Relaxed point defects in Ba2AuP (Fm-3m)

Each is one defect in a periodic cell, named by the atoms that it adds and removes. Nearby atoms may have rearranged, and its site needn't be the most stable one. Unless it was free, the lattice is the bulk crystal's, which may come from another functional.

One Ba vacancy (Au12Ba23P12, charge -2), relaxed in r2SCAN+rVV10:
47
Lattice="-7.8227 0 -7.8227 -7.8227 7.8227 0 7.8227 7.8227 -7.8227" pbc="T T T"
Ba -1.643 9.795 -13.703
Ba -5.872 14.063 -13.702
Au -3.875 7.901 -11.813
Au -7.758 11.763 -11.806
P -0.074 7.76 -11.66
P -3.916 11.731 -11.738
Au -0.096 11.829 -11.626
Au -3.824 15.526 -11.617
Ba 1.957 9.795 -10.118
Ba -5.863 5.877 -9.821
Ba -1.954 5.905 -9.801
Ba -9.732 9.763 -9.813
Ba -5.903 9.769 -9.789
Ba -1.978 9.753 -9.736
Ba -5.874 13.634 -9.749
Ba -2.028 13.629 -9.72
Ba -5.877 1.963 -9.461
Au -11.699 3.937 -7.851
P -7.876 3.991 -7.903
Au -3.826 4.02 -7.937
P -11.654 7.767 -7.913
Au 0.064 7.89 -7.861
Au -0.107 15.527 -7.938
Au -7.832 7.824 -7.779
P -3.933 7.799 -7.808
P 3.908 7.817 -7.828
P -7.85 11.709 -7.803
P 0.002 11.73 -7.813
Au -3.99 11.649 -7.739
Ba 2.065 9.861 -5.974
Ba -2.301 1.966 -5.879
Ba -5.878 5.599 -5.872
Ba -9.774 5.842 -5.888
Ba -1.906 5.874 -5.862
Ba 1.923 5.895 -5.857
Ba -1.975 13.631 -5.852
Ba -5.957 9.662 -5.767
Ba -1.969 9.761 -5.845
P 0.04 7.861 -3.957
Au -0.002 3.852 -3.919
P 3.887 3.892 -3.895
P -3.837 3.99 -3.869
P -7.856 7.778 -3.877
Au -3.973 7.821 -3.895
Ba -1.946 1.957 -1.959
Ba -1.918 5.917 -2.005
Ba -5.838 5.827 -1.937

One P vacancy (Au12Ba24P11, charge +1), loosely relaxed in r2SCAN+rVV10:
47
Lattice="-7.8227 0 -7.8227 -7.8227 7.8227 0 7.8227 7.8227 -7.8227" pbc="T T T"
Au -7.828 15.582 -15.597
Ba -5.852 9.77 -13.69
Ba -1.988 9.809 -13.694
Ba -5.865 13.679 -13.681
P -3.881 11.743 -11.763
P -7.808 7.834 -11.736
Au -3.909 7.822 -11.738
P -0.011 7.807 -11.741
Au -7.819 11.732 -11.74
Ba -5.867 1.971 -9.781
Ba -5.83 5.833 -9.783
Ba -1.965 5.87 -9.787
Ba -9.776 9.785 -9.797
Ba -5.866 9.813 -9.796
Ba -1.946 9.763 -9.781
Ba -5.843 13.661 -9.785
Ba -1.98 13.689 -9.8
Ba -9.721 5.924 -9.746
Ba 1.893 9.733 -9.749
Au -7.814 7.883 -7.881
P -7.82 3.907 -7.828
P 0.004 3.931 -7.822
P -11.731 7.82 -7.828
P -3.924 7.835 -7.826
Au 0.003 7.821 -7.826
P 3.929 7.806 -7.828
Au -3.908 11.734 -7.828
P 0.001 11.711 -7.83
Au -3.903 3.922 -7.68
Ba -5.919 1.893 -5.91
Ba -9.772 5.846 -5.875
Ba -5.938 5.935 -5.917
Ba -1.889 5.908 -5.906
Ba 1.951 5.878 -5.872
Ba -9.712 9.741 -5.927
Ba -5.837 9.774 -5.857
Ba -1.975 9.804 -5.869
Ba -1.954 13.651 -5.857
Au -3.901 0.105 -3.916
Au -7.708 3.921 -3.925
Au -0.11 3.893 -3.908
P 3.884 3.898 -3.891
Au -3.919 7.711 -3.916
P -7.818 7.821 -3.916
Ba -1.882 1.882 -1.916
Ba -5.928 5.898 -1.905
Au -3.913 3.895 -0.154

One P vacancy (Au12Ba24P11, charge +3), relaxed in r2SCAN+rVV10:
47
Lattice="-7.8227 0 -7.8227 -7.8227 7.8227 0 7.8227 7.8227 -7.8227" pbc="T T T"
Ba -5.855 9.76 -13.67
Ba -1.975 9.791 -13.68
Ba -5.868 13.667 -13.665
P -3.86 11.789 -11.796
P -7.814 7.831 -11.733
Au -3.91 7.821 -11.737
P -0.004 7.811 -11.746
Au -7.82 11.733 -11.739
Ba -5.842 5.85 -9.796
Ba -1.962 5.882 -9.808
Ba -9.773 9.796 -9.812
Ba -5.852 9.827 -9.812
Ba -1.961 9.761 -9.785
Ba -5.854 13.663 -9.778
Ba -1.98 13.671 -9.798
Ba -9.68 5.972 -9.677
Ba 1.857 9.704 -9.707
Au -7.754 7.913 -7.895
P -7.821 3.907 -7.828
P -11.732 7.818 -7.828
P -3.907 7.835 -7.833
Au 0.002 7.822 -7.826
P 3.912 7.805 -7.82
P -7.815 11.729 -7.827
Au -3.909 11.733 -7.827
P -0.002 11.736 -7.825
Au -0.065 15.552 -7.758
Au -3.914 3.936 -7.635
Ba -5.957 1.846 -5.978
Ba -5.979 5.972 -5.976
Ba -9.692 9.71 -5.965
Ba -9.762 5.861 -5.869
Ba -1.852 5.938 -5.948
Ba 1.965 5.881 -5.868
Ba -5.836 9.791 -5.857
Ba -1.965 9.803 -5.875
Ba -1.969 13.637 -5.84
Au -3.909 0.194 -3.91
Au -7.624 3.902 -3.94
Au -0.191 3.912 -3.896
Au -3.909 7.622 -3.921
P -7.819 7.821 -3.916
P -3.961 11.674 -3.858
Ba 1.946 1.956 -1.963
Ba -1.841 1.844 -1.858
Ba -5.95 5.928 -1.87
Au -3.901 3.883 -0.201

One P vacancy (Au12Ba24P11, charge +2, atomic moments summing to 0.3 μB), relaxed in r2SCAN+rVV10:
47
Lattice="-7.8227 0 -7.8227 -7.8227 7.8227 0 7.8227 7.8227 -7.8227" pbc="T T T"
Ba -5.851 9.762 -13.678
Ba -1.987 9.796 -13.683
Ba -5.863 13.673 -13.673
P -3.873 11.769 -11.776
P -7.816 7.829 -11.731
Au -3.909 7.821 -11.738
P -0.002 7.812 -11.746
Au -7.82 11.732 -11.738
Ba -5.832 5.845 -9.795
Ba -1.968 5.879 -9.798
Ba -9.777 9.79 -9.806
Ba -5.853 9.818 -9.804
Ba -1.957 9.76 -9.783
Ba -5.849 13.662 -9.778
Ba -1.982 13.679 -9.797
Ba -9.716 5.939 -9.715
Ba 1.884 9.726 -9.73
Au -7.79 7.894 -7.887
P -7.819 3.908 -7.828
P 0.004 3.915 -7.825
P -11.73 7.82 -7.828
P -3.916 7.833 -7.826
Au 0.003 7.821 -7.826
P 3.92 7.808 -7.827
Au -3.908 11.733 -7.828
P 0.002 11.725 -7.831
Au -0.032 15.571 -7.77
Au -3.909 3.93 -7.68
Ba -5.923 1.877 -5.941
Ba -9.77 5.853 -5.872
Ba -1.878 5.914 -5.925
Ba 1.962 5.88 -5.87
Ba -5.949 5.952 -5.944
Ba -9.712 9.733 -5.939
Ba -5.835 9.785 -5.859
Ba -1.969 9.802 -5.876
Ba -1.966 13.645 -5.849
Au -3.904 0.13 -3.912
Au -7.683 3.915 -3.938
Au -0.133 3.9 -3.895
Au -3.913 7.687 -3.922
P -7.82 7.82 -3.917
P -3.947 11.693 -3.875
Ba 1.952 1.962 -1.961
Ba -1.869 1.867 -1.89
Ba -5.929 5.908 -1.892
Au -3.908 3.888 -0.153

One interstitial Ba atom (Au12Ba25P12, charge +2), loosely relaxed in r2SCAN+rVV10:
49
Lattice="-7.8227 0 -7.8227 -7.8227 7.8227 0 7.8227 7.8227 -7.8227" pbc="T T T"
Au 0.004 7.801 -15.565
Au -3.906 11.717 -15.496
Ba -1.796 5.958 -13.661
Ba -5.845 9.74 -13.589
Ba -1.975 9.741 -13.556
Ba -5.851 13.717 -13.6
P -3.929 11.697 -11.779
Au -7.816 11.726 -11.671
Au -3.96 7.773 -11.612
P 0.034 7.84 -11.578
P -7.738 7.858 -11.624
Au -3.924 15.548 -11.565
Au -0.065 11.692 -11.545
Au -4.029 3.975 -10.639
Ba -1.79 6.037 -9.756
Ba -9.654 9.615 -9.844
Ba -5.838 9.844 -9.671
Ba -2.04 9.783 -9.679
Ba 2.007 9.82 -9.708
Ba -5.802 13.58 -9.676
Ba -9.867 5.814 -9.632
Ba -6.083 6.049 -9.553
Ba -2.031 13.623 -9.643
Au 0.133 7.842 -7.891
P 0.066 11.715 -7.759
P -0.352 3.845 -7.677
Au -8.02 7.826 -7.686
P 3.923 7.855 -7.736
Au -3.95 11.68 -7.7
P -7.664 3.871 -7.643
P -3.89 7.455 -7.609
P -11.678 8.084 -7.641
Ba -3.708 3.919 -7.424
Ba -1.773 9.624 -5.963
Ba 1.87 5.946 -5.85
Ba -5.973 9.608 -5.885
Ba -9.793 5.774 -5.74
Ba -6 1.811 -5.581
Ba -6.066 5.948 -5.569
Ba -1.745 6.015 -5.535
Ba -9.64 9.602 -5.452
P -3.837 11.634 -5.126
P -3.894 3.933 -3.983
Au -3.938 7.829 -3.823
Au 0.118 3.916 -3.733
P -7.872 7.723 -3.678
Ba -1.955 1.956 -1.77
Ba -5.835 5.812 -1.805
Ba -6.019 9.601 -1.846

One interstitial Au atom (Au13Ba24P12, charge +1), relaxed in r2SCAN+rVV10:
49
Lattice="-7.8227 0 -7.8227 -7.8227 7.8227 0 7.8227 7.8227 -7.8227" pbc="T T T"
Ba -2 9.757 -13.66
Ba -5.883 13.642 -13.659
Ba -1.951 5.817 -13.584
Ba -5.832 9.756 -13.615
P -7.77 7.839 -11.717
P 0.003 7.794 -11.7
P -3.913 11.703 -11.692
Au 0.005 11.692 -11.74
Au -3.926 15.627 -11.748
Au -3.891 7.797 -11.649
Au -7.82 11.727 -11.648
P -3.894 3.872 -11.527
Ba -9.625 9.593 -9.775
Ba 1.952 9.775 -9.802
Ba -1.993 13.653 -9.784
Ba -5.997 5.959 -9.749
Ba -1.806 6.025 -9.68
Ba -5.827 9.816 -9.712
Ba -1.929 9.769 -9.736
Ba -5.819 13.665 -9.736
Au -3.902 3.864 -9.027
P -7.881 3.879 -7.81
P -11.739 7.725 -7.804
Au -7.82 7.789 -7.795
P 3.916 7.793 -7.785
P -3.904 7.875 -7.763
Au 0.118 7.918 -7.774
P -7.752 11.714 -7.761
P -0.004 11.711 -7.781
Au 3.881 11.672 -7.822
Au -0.116 15.493 -7.797
Au -3.88 11.734 -7.74
Au -3.911 3.895 -6.465
Ba -6.02 1.742 -5.893
Ba -9.821 5.765 -5.855
Ba 1.997 5.878 -5.825
Ba -6.027 5.998 -5.805
Ba -1.76 5.998 -5.84
Ba -9.636 9.621 -5.836
Ba -5.807 9.776 -5.804
Ba -1.947 9.809 -5.816
P -3.924 3.889 -3.997
Au -0.003 3.885 -3.878
Au -3.911 7.786 -3.875
P -7.869 7.752 -3.847
Ba -1.991 1.895 -1.918
Ba -5.872 5.78 -1.919
Ba -2.01 5.814 -1.935
Ba -6.05 9.601 -1.915

One interstitial Au atom (Au13Ba24P12, charge -1), relaxed in r2SCAN+rVV10:
49
Lattice="-7.8227 0 -7.8227 -7.8227 7.8227 0 7.8227 7.8227 -7.8227" pbc="T T T"
Ba -2.054 9.809 -13.701
Ba -5.811 13.584 -13.732
P -0.035 7.73 -11.792
Au -3.922 7.778 -11.779
Au -7.823 11.705 -11.793
P -3.891 11.721 -11.649
Ba -5.854 9.796 -9.872
Ba -5.808 2.013 -9.814
Ba -5.771 5.744 -9.836
Ba -2.033 5.785 -9.814
Ba -9.611 6.035 -9.765
Ba -1.95 9.716 -9.833
Ba 1.825 9.656 -9.764
Ba -9.831 9.833 -9.842
Ba -5.848 13.644 -9.835
Ba -1.988 13.667 -9.845
Au -7.707 7.899 -7.96
P -7.813 3.886 -7.867
P -11.733 7.81 -7.877
P -3.909 7.82 -7.904
Au -0.014 7.753 -7.887
P 3.907 7.755 -7.861
P -7.783 11.719 -7.894
Au -3.898 11.705 -7.889
P -0.046 11.697 -7.856
Au 3.923 11.693 -7.833
Au -3.912 3.868 -7.695
Au -0.108 15.547 -7.742
Ba -9.661 9.649 -6.052
Ba -5.996 1.773 -5.998
Ba -1.857 5.913 -5.988
Ba -5.979 5.964 -6.011
Ba -9.814 5.771 -5.934
Ba 1.961 5.858 -5.922
Ba -5.808 9.763 -5.905
Ba -1.966 9.762 -5.926
Ba 2.013 9.777 -5.926
Ba -1.972 13.608 -5.879
Au -3.946 3.839 -4.86
P -3.922 11.686 -4.057
Au -7.76 3.895 -4.005
Au -0.048 3.877 -3.962
P -7.82 7.806 -3.985
Au -3.911 7.759 -3.973
P 0.051 7.847 -3.996
Au -11.721 7.85 -3.995
P -3.895 3.955 -2.569
Ba -1.807 1.804 -1.938
Ba -6.025 5.99 -1.894

One interstitial P atom (Au12Ba24P13, charge +1), loosely relaxed in r2SCAN+rVV10:
49
Lattice="-7.8227 0 -7.8227 -7.8227 7.8227 0 7.8227 7.8227 -7.8227" pbc="T T T"
Ba -1.991 9.785 -13.65
Ba -5.806 13.566 -13.709
Ba -1.99 5.824 -13.635
P -7.791 7.912 -11.756
P -3.881 11.708 -11.779
P -3.941 3.935 -11.691
P -0.03 7.732 -11.716
Au -3.911 7.821 -11.736
Au -7.823 11.734 -11.735
Au -3.933 15.555 -11.708
Ba 2.004 9.74 -9.868
Ba -1.945 13.568 -9.855
Ba -5.831 5.856 -9.821
Ba -1.871 9.737 -9.818
Ba -5.829 9.821 -9.837
Ba -9.835 9.9 -9.762
Ba -5.884 13.654 -9.764
Ba -1.996 5.908 -9.708
Ba -9.535 6.224 -9.59
P 0.062 11.734 -7.881
Au 0.045 15.204 -7.865
P -7.825 3.91 -7.827
P -0.057 3.907 -7.768
P 3.9 7.735 -7.805
P -11.737 7.821 -7.824
Au 0.003 7.823 -7.826
P -3.898 7.909 -7.843
Au -7.855 8.258 -7.784
Au -3.912 11.734 -7.822
Au -4.048 3.925 -7.585
Ba -6.111 1.606 -6.054
Ba -6.073 6.203 -6.113
Ba -9.765 5.84 -5.852
Ba 1.996 9.737 -5.94
Ba -1.938 9.813 -5.885
Ba -1.997 5.907 -5.785
Ba 1.872 5.906 -5.828
Ba -5.88 9.899 -5.787
Ba -2.103 1.952 -5.736
P -4.611 3.919 -4.661
Au -7.638 3.897 -4.039
P -7.82 7.818 -3.913
Au -3.887 7.914 -3.937
Au -0.205 3.927 -3.779
P -3.179 3.901 -3.168
Ba -5.714 5.86 -2.097
Ba 1.946 1.98 -1.972
Ba -1.744 1.606 -1.712
Au -3.764 3.896 -0.247

One interstitial P atom (Au12Ba24P13, charge +3), loosely relaxed in r2SCAN+rVV10:
49
Lattice="-7.8227 0 -7.8227 -7.8227 7.8227 0 7.8227 7.8227 -7.8227" pbc="T T T"
Au -0.16 7.803 -15.452
Ba -2.036 9.788 -13.685
Ba -5.878 13.66 -13.708
Au -3.904 7.709 -11.759
P -7.69 7.819 -11.784
P -0.03 7.762 -11.773
Au -7.798 11.672 -11.782
P -3.892 11.719 -11.773
Au -0.023 11.734 -11.741
Ba -5.816 5.777 -9.851
Ba -1.937 5.823 -9.824
Ba -1.942 9.706 -9.811
Ba -5.804 9.759 -9.836
Ba 1.875 9.762 -9.792
Ba -5.841 13.613 -9.833
Ba -2.031 13.689 -9.795
Ba -9.603 6.106 -9.685
Ba -6.072 1.908 -9.624
Ba -9.551 9.837 -9.593
P -7.999 3.848 -7.86
P -3.923 7.75 -7.894
Au 0.117 7.738 -7.939
P 3.909 7.782 -7.831
P -11.762 7.855 -7.754
Au -7.766 7.943 -7.812
Au -3.894 11.662 -7.846
P -0.046 11.699 -7.829
P -7.757 11.754 -7.821
Au -3.943 3.902 -7.744
Ba -6.183 5.846 -6.143
Ba -1.765 5.896 -5.975
Ba -1.806 9.684 -6.025
Ba -1.968 1.979 -5.854
Ba 1.993 5.823 -5.903
Ba -9.861 5.856 -5.865
Ba -5.911 9.725 -5.906
Ba 2.019 9.763 -5.922
Ba -1.98 13.548 -5.855
Ba -5.934 1.916 -5.848
P -4.173 6.262 -4.063
P -7.923 7.819 -3.96
Au -3.963 0.074 -3.936
Au -0.04 3.908 -3.897
P -3.86 11.092 -3.812
Au -3.753 8.561 -3.728
P -3.747 4.251 -3.486
Ba -1.952 1.864 -1.953
Ba -6.166 5.955 -1.786
Au -3.908 3.994 -0.372

One interstitial P atom (Au12Ba24P13, charge -1), loosely relaxed in r2SCAN+rVV10:
49
Lattice="-7.8227 0 -7.8227 -7.8227 7.8227 0 7.8227 7.8227 -7.8227" pbc="T T T"
Ba -5.789 13.529 -13.739
Ba -9.777 13.667 -13.67
Ba -2.049 9.854 -13.621
P -7.787 7.904 -11.769
P -0.032 7.74 -11.7
Au -3.911 7.823 -11.734
Au -7.822 11.734 -11.735
P -3.951 11.709 -11.697
Au -3.936 15.54 -11.703
Ba 2.057 9.824 -9.891
Ba -1.941 13.538 -9.863
Ba -5.77 5.788 -9.849
Ba -5.865 9.802 -9.801
Ba -1.855 9.768 -9.808
Ba -1.995 5.873 -9.685
Ba -9.854 9.937 -9.731
Ba -5.89 13.66 -9.748
Ba -9.48 6.218 -9.576
P 0.049 11.732 -7.88
Au 0.082 15.188 -7.947
P -7.821 3.91 -7.824
P -0.047 3.911 -7.767
P -11.731 7.82 -7.824
Au 0.001 7.822 -7.823
P 3.888 7.754 -7.802
P -3.885 7.891 -7.849
Au -3.91 11.734 -7.823
Au -4.062 3.915 -7.674
Au -7.902 8.277 -7.702
Ba -6.163 1.6 -6.075
Ba -6.073 6.173 -6.131
Ba 1.999 9.77 -5.963
Ba -1.93 9.805 -5.899
Ba -9.787 5.835 -5.844
Ba -2.056 5.82 -5.757
Ba 1.858 5.876 -5.84
Ba -5.878 9.928 -5.784
Ba -2.145 2.023 -5.693
P -4.668 3.853 -4.662
Au -7.67 3.915 -4.102
P -3.865 11.758 -3.953
P -7.821 7.821 -3.913
Au -3.884 7.927 -3.944
Au -0.149 3.905 -3.726
P -3.153 3.966 -3.165
Ba -5.675 5.797 -2.133
Ba 1.967 1.985 -1.981
Ba -1.745 1.646 -1.696
Au -3.756 3.903 -0.154

One interstitial P atom (Au12Ba24P13, charge +2, atomic moments summing to 0.5 μB), loosely relaxed in r2SCAN+rVV10:
49
Lattice="-7.8227 0 -7.8227 -7.8227 7.8227 0 7.8227 7.8227 -7.8227" pbc="T T T"
Au -0.142 7.807 -15.47
Ba -5.805 9.752 -13.704
Ba -2.014 9.806 -13.67
Ba -5.895 13.668 -13.674
Au -3.89 7.689 -11.757
P -7.731 7.799 -11.759
P -0.023 7.788 -11.751
Au -7.818 11.672 -11.772
P -3.893 11.717 -11.74
Ba -5.838 5.766 -9.861
Ba -1.933 5.826 -9.822
Ba -1.939 9.736 -9.818
Ba -5.814 9.76 -9.84
Ba 1.914 9.821 -9.782
Ba -5.827 13.612 -9.832
Ba -2.008 13.69 -9.784
Ba -9.691 6.005 -9.691
Ba -6.072 1.925 -9.634
Ba -9.572 9.842 -9.597
Au 0.138 7.77 -7.958
P -7.952 3.83 -7.857
P -3.912 7.766 -7.932
Au -3.939 3.908 -7.793
P 3.895 7.783 -7.82
Au -7.82 7.9 -7.849
P -7.742 11.736 -7.827
Au -3.904 11.668 -7.826
P -0.02 11.707 -7.827
P -11.757 7.86 -7.739
Ba -6.204 5.842 -6.154
Ba -1.766 5.894 -6.024
Ba -1.802 9.704 -6.038
Ba 1.98 5.814 -5.895
Ba -5.917 9.692 -5.931
Ba -1.975 13.55 -5.86
Ba -5.906 1.936 -5.834
Ba -1.976 1.991 -5.844
Ba -9.858 5.851 -5.844
P -4.15 6.285 -4.144
Au -3.949 0.072 -3.908
Au -7.827 3.931 -3.906
Au -0.038 3.898 -3.911
P -7.927 7.828 -3.933
P -3.869 11.097 -3.851
P -3.786 4.2 -3.715
Au -3.76 8.571 -3.737
Ba -1.981 1.914 -1.926
Ba -6.075 5.948 -1.784
Au -3.937 3.945 -0.099

Ba in place of one Au atom (Au11Ba25P12, charge +3), loosely relaxed in r2SCAN+rVV10:
48
Lattice="-7.8227 0 -7.8227 -7.8227 7.8227 0 7.8227 7.8227 -7.8227" pbc="T T T"
Ba -5.771 13.557 -13.558
Ba -2.137 9.935 -13.514
P -0.02 7.827 -12.034
Au -3.983 7.808 -11.689
Au 3.899 7.82 -11.73
Au -7.831 11.658 -11.699
P -4.018 11.673 -11.682
Ba -5.755 2.087 -9.898
Ba -2.131 13.516 -9.933
Ba -5.885 5.832 -9.761
Ba -9.787 5.909 -9.778
Ba -1.965 5.882 -9.801
Ba 1.94 5.856 -9.76
Ba -9.8 9.772 -9.772
Ba -5.909 9.772 -9.771
Ba 1.92 9.779 -9.765
Ba -1.96 9.729 -9.75
P -7.858 3.607 -7.808
P -0.014 3.916 -7.825
Au -3.883 3.98 -7.83
P -11.99 7.804 -7.806
Au -7.855 7.824 -7.812
P -3.919 7.821 -7.824
Au -0.005 7.821 -7.838
P 4.232 7.834 -7.843
Ba 7.7 7.839 -7.833
Au -3.976 11.664 -7.822
Au 3.894 11.724 -7.827
P -0.012 12.035 -7.836
Ba -1.971 1.976 -5.898
Ba -9.775 5.868 -5.901
Ba -5.896 5.905 -5.894
Ba -1.949 5.866 -5.874
Ba 1.954 5.886 -5.894
Ba 1.934 9.736 -5.885
Ba -1.974 9.809 -5.882
Ba -5.732 2.082 -5.758
Ba -5.892 9.757 -5.846
Ba -2.111 13.52 -5.714
P -3.891 3.977 -3.976
Au 0.008 3.992 -3.961
Au -3.877 7.835 -3.961
Au -7.819 3.91 -3.917
P 3.878 3.908 -3.906
P -0.014 7.821 -3.92
P -7.85 7.814 -3.616
Ba -2.085 2.125 -2.132
Ba -5.726 5.742 -2.096

Ba in place of one P atom (Au12Ba25P11, charge +1, atomic moments summing to 0.8 μB), relaxed in r2SCAN+rVV10:
48
Lattice="-7.8227 0 -7.8227 -7.8227 7.8227 0 7.8227 7.8227 -7.8227" pbc="T T T"
Au -7.973 15.464 -15.459
Ba -5.834 9.798 -13.712
Ba -2.027 9.855 -13.659
Ba -5.821 13.645 -13.653
P -3.887 11.75 -11.758
Au -3.91 7.822 -11.736
P -0.043 7.772 -11.747
P -7.775 7.871 -11.73
Au -7.821 11.734 -11.737
Ba -5.806 9.868 -9.853
Ba -5.823 1.999 -9.818
Ba -5.792 5.784 -9.818
Ba -1.983 5.847 -9.765
Ba -9.822 9.818 -9.824
Ba -1.932 9.777 -9.802
Ba -5.817 13.682 -9.797
Ba -2.014 13.651 -9.832
Ba -9.587 6.049 -9.614
Ba 1.792 9.628 -9.634
Au -7.666 7.997 -8.026
P -3.931 7.87 -7.855
P -7.781 11.761 -7.861
P -7.82 3.908 -7.827
P -11.731 7.819 -7.827
Au 0.003 7.823 -7.826
P 3.934 7.774 -7.8
Au -3.909 11.734 -7.826
P -0.036 11.707 -7.795
Au -3.92 3.917 -7.42
Ba -6.063 6.066 -6.051
Ba -9.562 9.619 -6.079
Ba -6.054 1.767 -6.044
Ba -1.786 6.016 -6.021
Ba 1.937 5.866 -5.85
Ba -2.001 9.785 -5.856
Ba -9.816 5.814 -5.838
Ba -5.803 9.813 -5.822
Ba -2.012 13.601 -5.801
Au -7.433 3.932 -3.951
Au -3.885 0.4 -3.928
Ba -3.906 3.906 -3.92
Au -0.385 3.881 -3.883
P 3.893 3.892 -3.894
Au -3.932 7.417 -3.906
P -7.82 7.82 -3.916
Ba -1.755 1.752 -1.781
Ba -6.073 6.017 -1.758
Au -3.895 3.901 -0.415

Ba in place of one P atom (Au12Ba25P11, charge +3, atomic moments summing to 0.7 μB), relaxed in r2SCAN+rVV10:
48
Lattice="-7.8227 0 -7.8227 -7.8227 7.8227 0 7.8227 7.8227 -7.8227" pbc="T T T"
Au -8.02 15.436 -15.437
Ba -2.012 9.83 -13.659
Ba -5.861 13.651 -13.647
P -0.041 7.778 -11.752
P -3.873 11.788 -11.816
Au -3.91 7.822 -11.736
P -7.777 7.865 -11.727
P -11.769 11.675 -11.662
Au -7.821 11.733 -11.739
Ba -5.782 9.89 -9.874
Ba -5.806 5.808 -9.82
Ba -1.965 5.869 -9.781
Ba -9.78 9.811 -9.831
Ba -1.949 9.782 -9.804
Ba -2.003 13.635 -9.823
Ba -5.832 13.67 -9.787
Ba -9.558 6.076 -9.581
Ba 1.754 9.609 -9.633
Au -7.615 8.026 -8.045
P -7.786 11.746 -7.861
P -7.82 3.908 -7.828
P -11.73 7.82 -7.828
Au 0.002 7.823 -7.827
P 3.922 7.781 -7.809
P -3.92 7.862 -7.849
Au -3.91 11.733 -7.827
P -0.03 11.719 -7.795
Au -3.911 3.905 -7.372
Ba -6.081 1.742 -6.075
Ba -6.085 6.083 -6.075
Ba -9.542 9.594 -6.094
Ba -1.748 6.035 -6.024
Ba -1.986 9.796 -5.868
Ba 1.969 9.774 -5.874
Ba -9.773 5.827 -5.848
Ba 1.954 5.861 -5.85
Ba -5.815 9.828 -5.831
Ba -2.038 13.577 -5.78
Au -3.89 0.465 -3.94
Au -7.372 3.93 -3.941
Ba -3.906 3.908 -3.918
Au -0.447 3.886 -3.894
Au -3.925 7.358 -3.891
P -7.82 7.82 -3.916
Ba 1.957 1.986 -1.983
Ba -1.731 1.733 -1.756
Ba -6.095 6.043 -1.742
Au -3.905 3.909 -0.46

Ba in place of one P atom (Au12Ba25P11, charge +5), loosely relaxed in r2SCAN+rVV10:
48
Lattice="-7.8227 0 -7.8227 -7.8227 7.8227 0 7.8227 7.8227 -7.8227" pbc="T T T"
Au -0.235 7.581 -15.399
Ba -5.847 9.77 -13.674
Ba -1.998 9.796 -13.65
Ba -5.871 13.648 -13.637
P -3.806 11.84 -11.84
Au -3.91 7.82 -11.737
P -0.027 7.791 -11.742
P -7.788 7.853 -11.731
Au -7.821 11.733 -11.739
Ba -5.756 9.914 -9.901
Ba -5.816 5.838 -9.829
Ba -1.969 5.873 -9.801
Ba -9.773 9.819 -9.844
Ba -1.963 9.768 -9.785
Ba -5.843 13.663 -9.789
Ba -2.002 13.653 -9.788
Ba 1.761 9.586 -9.605
Ba -9.543 6.101 -9.548
Au -7.583 8.058 -8.084
P -3.912 7.859 -7.858
P -7.788 11.737 -7.861
P -7.819 3.911 -7.826
P -11.727 7.818 -7.829
Au 0.003 7.823 -7.827
P 3.913 7.783 -7.799
Au -3.909 11.734 -7.826
P -0.029 11.724 -7.794
Au -3.909 3.902 -7.297
Ba -6.098 1.709 -6.115
Ba -6.096 6.11 -6.112
Ba -1.753 6.059 -6.052
Ba -9.531 9.571 -6.126
Ba -9.754 5.859 -5.865
Ba 1.965 5.873 -5.867
Ba -5.813 9.814 -5.864
Ba -1.977 9.801 -5.865
Ba -2.058 13.558 -5.757
Au -3.884 0.53 -3.954
Au -7.302 3.918 -3.927
Ba -3.909 3.908 -3.918
Au -0.517 3.897 -3.909
Au -3.931 7.288 -3.878
P -7.821 7.82 -3.92
P -4.009 11.627 -3.817
Ba 1.932 1.954 -1.965
Ba -1.715 1.706 -1.716
Ba -6.113 6.073 -1.704
Au -3.907 3.917 -0.536

Ba in place of one P atom (Au12Ba25P11, charge -1), relaxed in r2SCAN+rVV10:
48
Lattice="-7.8227 0 -7.8227 -7.8227 7.8227 0 7.8227 7.8227 -7.8227" pbc="T T T"
Au -7.94 15.51 -15.512
Ba -5.82 9.8 -13.72
Ba -2.038 9.861 -13.664
Ba -5.798 13.654 -13.652
P -3.886 3.935 -11.745
Au -3.91 7.822 -11.737
P -0.044 7.771 -11.734
P -7.773 7.874 -11.743
Au -7.821 11.734 -11.74
P -3.931 11.708 -11.731
Ba -2.022 13.641 -9.855
Ba -5.803 2.017 -9.831
Ba -5.78 5.777 -9.813
Ba -1.996 5.844 -9.76
Ba -9.843 9.811 -9.825
Ba -5.832 9.839 -9.829
Ba -1.93 9.786 -9.815
Ba -5.805 13.68 -9.798
Ba -9.616 6.021 -9.653
Ba 1.824 9.652 -9.663
Au -7.697 7.948 -7.968
P -3.931 7.866 -7.853
P -7.785 11.771 -7.865
P -7.821 3.908 -7.827
P -11.731 7.82 -7.828
Au 0.002 7.823 -7.828
P 3.935 7.776 -7.802
Au -3.91 11.733 -7.826
P -0.034 11.697 -7.792
Au -3.926 3.922 -7.46
Ba -6.023 1.796 -6.003
Ba -6.02 6.028 -5.988
Ba -1.818 5.99 -5.994
Ba -9.593 9.654 -6.049
Ba -2.014 9.787 -5.857
Ba -9.837 5.8 -5.823
Ba 1.936 5.858 -5.839
Ba -5.797 9.822 -5.798
Ba -1.988 13.629 -5.826
Au -7.469 3.922 -3.965
Au -3.892 0.361 -3.927
Ba -3.905 3.908 -3.919
Au -0.349 3.89 -3.869
Au -3.921 7.456 -3.909
P -7.82 7.82 -3.915
Ba -1.798 1.788 -1.842
Ba -6.043 5.982 -1.787
Au -3.889 3.894 -0.375
